Relaxed crystal structures

MoO2Cl2 (Cc), relaxed in r2SCAN+D4:
{"group": "Cc", "cell": {"a": 14.431, "b": 3.939, "c": 7.723, "beta": 105.33}, "sites": [["Mo", "4a", 0, 0.0671, 0], ["O", "4a", 0, 0.0108, 0.7781], ["O", "4a", 0, 0.4998, 0.5211], ["Cl", "4a", 0.1606, 0.0254, 0.6251], ["Cl", "4a", 0.3394, 0.4748, 0.9665]]}

MoTeO6 (R-3), relaxed in r2SCAN+D4:
{"group": "R-3", "cell": {"a": 5.009, "c": 13.114}, "sites": [["Mo", "3a", 0, 0, 0], ["Te", "3b", 0, 0, 0.5], ["O", "18f", 0.0002, 0.3868, 0.7494]]}

Mo2O5Cl2 (C2/m), relaxed in r2SCAN+D4:
{"group": "C2/m", "cell": {"a": 5.58, "b": 5.535, "c": 10.94, "beta": 105.11}, "sites": [["Mo", "4i", 0.1744, 0, 0.1721], ["Cl", "4i", 0.1901, 0, 0.3833], ["O", "2a", 0, 0, 0], ["O", "8j", 0.3675, 0.2426, 0.1715]]}

LiMoO3Cl (P21/m), relaxed in r2SCAN+D4:
{"group": "P2_1/m", "cell": {"a": 3.761, "b": 3.651, "c": 12.852, "beta": 89.97}, "sites": [["Mo", "2e", 0.2439, 0.25, 0.3352], ["O", "2e", 0.2512, 0.25, 0.4646], ["O", "2e", 0.7804, 0.25, 0.3032], ["O", "2e", 0.3064, 0.75, 0.2985], ["Cl", "2e", 0.2519, 0.25, 0.0957], ["Li", "2e", 0.7339, 0.75, 0.0984]]}

NbMoO5Cl (Pm), relaxed in r2SCAN+D4:
{"group": "Pm", "cell": {"a": 3.949, "b": 3.737, "c": 8.813, "beta": 101.8}, "sites": [["Mo", "1a", 0.157, 0, 0.168], ["O", "1a", 0.19, 0, 0.3597], ["O", "1a", 0.5855, 0, 0.1485], ["O", "1b", 0.052, 0.5, 0.1078], ["Nb", "1b", 0.8573, 0.5, 0.8451], ["Cl", "1b", 0.7963, 0.5, 0.582], ["O", "1b", 0.4129, 0.5, 0.8547], ["O", "1a", 0.95, 0, 0.9068]]}

Mo2O5Cl2 (P-1), relaxed in r2SCAN+D4:
{"group": "P-1", "cell": {"a": 6.507, "b": 3.812, "c": 6.473, "alpha": 105.07, "beta": 90.43, "gamma": 89.81}, "sites": [["Mo", "2i", 0.2344, 0.142, 0.1717], ["O", "1a", 0, 0, 0], ["O", "2i", 0.1456, 0.2271, 0.4197], ["O", "2i", 0.2598, 0.5777, 0.1284], ["Cl", "2i", 0.5891, 0.0992, 0.2509]]}

Mo2O5Cl2 (C2), relaxed in r2SCAN+D4:
{"group": "C2", "cell": {"a": 12.472, "b": 3.804, "c": 6.526, "beta": 90.1}, "sites": [["Mo", "4c", 0.0861, 0, 0.2338], ["O", "2a", 0, 0.0622, 0], ["O", "4c", 0.0646, 0.5433, 0.2592], ["O", "4c", 0.2105, 0.0257, 0.1446], ["Cl", "4c", 0.1253, 0.0645, 0.5883]]}

MoO2Cl2 (P21), relaxed in r2SCAN+D4:
{"group": "P2_1", "cell": {"a": 3.754, "b": 6.684, "c": 8.952, "beta": 101.62}, "sites": [["Mo", "2a", 0.1485, 0, 0.2046], ["O", "2a", 0.1758, 0.2232, 0.2866], ["O", "2a", 0.6001, 0.9529, 0.1831], ["Cl", "2a", 0.1713, 0.7842, 0.4041], ["Cl", "2a", 0.9523, 0.0766, 0.9464]]}

NbMoO4Cl3 (P1), relaxed in r2SCAN+D4:
{"group": "P1", "cell": {"a": 6.617, "b": 3.86, "c": 7.378, "alpha": 104.18, "beta": 92.83, "gamma": 90.02}, "sites": [["Mo", "1a", 0.237, 0.141, 0.147], ["Nb", "1a", 0.7408, 0.8904, 0.8724], ["O", "1a", -0.0069, 0.0074, 0.0137], ["O", "1a", 0.1772, 0.2111, 0.3698], ["O", "1a", 0.2632, 0.5748, 0.116], ["O", "1a", 0.7236, 0.4395, 0.8939], ["Cl", "1a", 0.5996, 0.0945, 0.2127], ["Cl", "1a", 0.8512, 0.7898, 0.5777], ["Cl", "1a", 0.3805, 0.9083, 0.7878]]}

Mo2O5Cl2 (P-1), relaxed in r2SCAN+U+rVV10:
{"group": "P-1", "cell": {"a": 6.529, "b": 3.801, "c": 6.337, "alpha": 105.55, "beta": 89.72, "gamma": 89.93}, "sites": [["Mo", "2i", 0.2334, 0.1405, 0.1738], ["O", "1a", 0, 0, 0], ["O", "2i", 0.1445, 0.2295, 0.429], ["O", "2i", 0.2599, 0.5785, 0.1298], ["Cl", "2i", 0.5879, 0.1049, 0.2549]]}
